Relaxed structures: Pm-3m VIr3(100) on Fm-3m LaSe(100)

5 cells of VIr3(100) on 4 of LaSe(100), with [02-1] along [011]; the film is strained by +1.3% and +1.3% in the plane and −0.8% along its normal. The learned potential PET-MAD placed the film on the substrate, for up to three pairs of terminations. DFT then relaxed up to 6 Å on each side of the interface, with the rest of the substrate held and the rest of the film rigid, and the same atoms of each slab alone.

The strained slab of Pm-3m VIr3(100) alone (60 Ir and 20 V atoms), relaxed in r2SCAN+rVV10:
80
Lattice="8.6033 0 0 0 8.6033 0 0 0 26.88" pbc="T T F"
Ir 8.177 0.854 6.919
Ir 5.596 1.714 6.919
Ir 3.015 2.575 6.919
Ir 0.434 3.435 6.919
Ir 6.456 4.295 6.919
Ir 3.876 5.156 6.919
Ir 1.295 6.016 6.919
Ir 7.317 6.876 6.919
Ir 4.736 7.737 6.919
Ir 2.155 8.597 6.919
V 1.295 1.714 8.559
V 4.736 3.435 8.559
V 8.177 5.155 8.559
V 3.015 6.876 8.559
V 6.457 8.597 8.559
Ir 3.875 0.854 8.695
Ir 7.317 2.575 8.695
Ir 2.155 4.296 8.695
Ir 5.596 6.016 8.695
Ir 0.434 7.737 8.695
Ir 8.177 0.854 10.59
Ir 5.596 1.715 10.59
Ir 3.015 2.575 10.59
Ir 0.434 3.435 10.59
Ir 6.456 4.296 10.59
Ir 3.875 5.156 10.59
Ir 1.294 6.016 10.59
Ir 7.317 6.877 10.59
Ir 4.736 7.737 10.59
Ir 2.155 8.597 10.59
Ir 3.875 0.854 12.435
V 1.294 1.715 12.435
Ir 7.317 2.575 12.435
V 4.736 3.435 12.435
Ir 2.155 4.296 12.435
V 8.177 5.156 12.435
Ir 5.596 6.016 12.435
V 3.015 6.877 12.435
Ir 0.434 7.737 12.435
V 6.456 8.597 12.435
Ir 8.177 0.854 14.321
Ir 5.596 1.715 14.321
Ir 3.015 2.575 14.321
Ir 0.434 3.435 14.321
Ir 6.456 4.296 14.321
Ir 3.875 5.156 14.321
Ir 1.294 6.016 14.321
Ir 7.317 6.877 14.321
Ir 4.736 7.737 14.321
Ir 2.155 8.597 14.321
V 1.297 1.713 16.129
V 4.738 3.433 16.129
V 8.18 5.154 16.129
V 3.018 6.875 16.129
V 6.459 8.595 16.129
Ir 3.875 0.851 16.218
Ir 7.316 2.572 16.218
Ir 2.154 4.293 16.218
Ir 5.596 6.013 16.218
Ir 0.434 7.734 16.218
Ir 8.177 0.851 18.128
Ir 5.597 1.711 18.13
Ir 3.015 2.571 18.128
Ir 0.435 3.431 18.13
Ir 6.456 4.292 18.128
Ir 3.876 5.152 18.13
Ir 1.294 6.013 18.128
Ir 7.317 6.873 18.13
Ir 4.736 7.733 18.128
Ir 2.155 8.593 18.13
V 1.299 1.715 19.853
V 4.74 3.436 19.853
V 8.181 5.157 19.853
V 3.019 6.877 19.853
V 6.461 8.598 19.853
Ir 3.877 0.848 19.977
Ir 7.318 2.569 19.977
Ir 2.157 4.29 19.977
Ir 5.598 6.01 19.977
Ir 0.436 7.731 19.977

The interface (60 Ir, 16 La, 16 Se and 20 V atoms), relaxed in r2SCAN+rVV10:
112
Lattice="8.6033 0 0 0 8.6033 0 0 0 38.4" pbc="T T F"
Se 4.301 0.008 6.841
Se 8.602 0.008 6.841
Se 4.301 4.31 6.841
Se 8.602 4.31 6.841
La 2.149 2.159 7.134
La 6.45 2.159 7.134
La 2.149 6.461 7.134
La 6.45 6.461 7.134
La -0.001 0.003 9.991
La 4.301 0.003 9.991
Se 2.15 2.154 10.036
Se 6.451 2.154 10.036
La -0.001 4.304 9.991
La 4.301 4.304 9.991
Se 2.15 6.455 10.036
Se 6.451 6.455 10.036
La 2.152 2.145 13.047
La 6.456 2.144 13.047
Se 0.002 4.296 12.998
Se 4.304 4.296 12.986
La 2.153 6.448 13.047
La 6.456 6.448 13.047
Se 4.304 8.598 12.998
Se 0.003 8.598 13.097
La 0.006 4.288 16.048
La 4.307 4.287 16.039
La 4.308 8.589 16.048
La 0.005 8.589 16.141
Se 2.183 2.134 16.171
Se 6.461 2.163 16.17
Se 2.154 6.412 16.171
Se 6.431 6.441 16.171
Ir 6.042 0.827 18.436
Ir 0.851 2.552 18.435
Ir 7.767 6.016 18.436
Ir 2.577 7.743 18.435
V 3.407 1.772 18.584
V 6.822 3.382 18.584
V 1.797 5.187 18.584
V 5.212 6.797 18.583
Ir 4.309 4.284 18.656
V 0.008 8.585 18.849
Ir 1.782 0.839 20.348
Ir 7.754 1.757 20.347
Ir 0.007 4.284 20.267
Ir 0.864 6.812 20.348
Ir 6.837 7.729 20.347
Ir 4.309 8.586 20.267
Ir 5.177 2.524 20.358
Ir 2.549 3.417 20.358
Ir 6.069 5.152 20.358
Ir 3.441 6.044 20.358
Ir 4.308 4.284 22.244
Ir 6.024 0.838 22.259
V 3.458 1.702 22.316
Ir 0.862 2.568 22.259
V 6.893 3.431 22.316
V 1.73 5.138 22.317
Ir 7.754 6 22.259
V 5.165 6.866 22.316
Ir 2.592 7.73 22.259
V 0.009 8.586 22.311
Ir 1.728 0.843 24.133
Ir 7.751 1.703 24.133
Ir 5.17 2.563 24.133
Ir 2.589 3.424 24.133
Ir 0.008 4.284 24.133
Ir 6.03 5.144 24.133
Ir 3.449 6.005 24.133
Ir 0.868 6.865 24.133
Ir 6.891 7.725 24.133
Ir 4.309 8.586 24.133
Ir 6.03 0.843 26.018
V 3.449 1.703 26.018
Ir 0.868 2.563 26.018
V 6.891 3.424 26.018
Ir 4.309 4.284 26.018
V 1.728 5.144 26.018
Ir 7.751 6.005 26.018
V 5.17 6.865 26.018
Ir 2.589 7.725 26.018
V 0.008 8.586 26.018
Ir 1.726 0.843 27.871
Ir 7.751 1.702 27.871
Ir 5.168 2.563 27.871
Ir 2.589 3.423 27.871
Ir 0.006 4.284 27.871
Ir 6.03 5.144 27.871
Ir 3.447 6.005 27.871
Ir 0.868 6.864 27.871
Ir 6.888 7.725 27.871
Ir 4.309 8.585 27.871
Ir 6.028 0.841 29.788
Ir 0.866 2.561 29.788
Ir 4.308 4.282 29.788
Ir 7.749 6.003 29.788
Ir 2.587 7.723 29.788
V 3.455 1.703 29.873
V 6.896 3.424 29.873
V 1.735 5.144 29.873
V 5.176 6.865 29.873
V 0.014 8.586 29.873
Ir 1.734 0.844 31.553
Ir 7.753 1.699 31.553
Ir 5.176 2.564 31.553
Ir 2.591 3.42 31.553
Ir 0.014 4.285 31.553
Ir 6.032 5.141 31.553
Ir 3.455 6.006 31.553
Ir 0.87 6.861 31.553
Ir 6.896 7.726 31.553
Ir 4.312 8.582 31.553

The strained slab of Pm-3m VIr3(100) alone (60 Ir and 20 V atoms), relaxed in r2SCAN+rVV10:
80
Lattice="8.6033 0 0 0 8.6033 0 0 0 26.88" pbc="T T F"
Ir 6.034 0.838 6.979
V 3.451 1.701 7.02
Ir 0.872 2.559 6.979
V 6.892 3.421 7.02
Ir 4.313 4.28 6.979
V 1.73 5.142 7.02
Ir 7.754 6 6.979
V 5.172 6.863 7.02
Ir 2.592 7.721 6.979
V 0.01 8.583 7.02
Ir 1.731 0.839 8.775
Ir 7.753 1.7 8.775
Ir 5.172 2.56 8.775
Ir 2.591 3.42 8.775
Ir 0.01 4.28 8.775
Ir 6.033 5.141 8.775
Ir 3.452 6.001 8.775
Ir 0.871 6.862 8.775
Ir 6.893 7.722 8.775
Ir 4.312 8.582 8.775
Ir 6.032 0.839 10.689
V 3.453 1.7 10.729
Ir 0.87 2.56 10.689
V 6.894 3.421 10.729
Ir 4.312 4.28 10.689
V 1.732 5.141 10.729
Ir 7.753 6.001 10.689
V 5.173 6.862 10.729
Ir 2.591 7.722 10.689
V 0.011 8.583 10.729
Ir 1.731 0.839 12.557
Ir 7.753 1.7 12.557
Ir 5.172 2.56 12.557
Ir 2.591 3.42 12.557
Ir 0.011 4.281 12.557
Ir 6.033 5.141 12.557
Ir 3.452 6.001 12.557
Ir 0.871 6.862 12.557
Ir 6.893 7.722 12.557
Ir 4.312 8.582 12.557
Ir 6.033 0.839 14.442
V 3.452 1.7 14.442
Ir 0.871 2.56 14.442
V 6.893 3.42 14.442
Ir 4.312 4.281 14.442
V 1.731 5.141 14.442
Ir 7.753 6.001 14.442
V 5.172 6.862 14.442
Ir 2.591 7.722 14.442
V 0.011 8.582 14.442
Ir 1.729 0.839 16.295
Ir 7.753 1.699 16.295
Ir 5.17 2.56 16.295
Ir 2.591 3.42 16.295
Ir 0.008 4.28 16.295
Ir 6.033 5.14 16.295
Ir 3.45 6.001 16.295
Ir 0.871 6.861 16.295
Ir 6.891 7.722 16.295
Ir 4.312 8.582 16.295
Ir 6.031 0.837 18.211
Ir 0.869 2.558 18.211
Ir 4.31 4.279 18.211
Ir 7.752 5.999 18.211
Ir 2.59 7.72 18.211
V 3.458 1.7 18.297
V 6.899 3.42 18.297
V 1.737 5.141 18.297
V 5.179 6.862 18.297
V 0.017 8.582 18.297
Ir 1.737 0.84 19.977
Ir 7.755 1.696 19.977
Ir 5.178 2.561 19.977
Ir 2.594 3.417 19.977
Ir 0.016 4.282 19.977
Ir 6.035 5.137 19.977
Ir 3.458 6.002 19.977
Ir 0.873 6.858 19.977
Ir 6.899 7.723 19.977
Ir 4.314 8.579 19.977
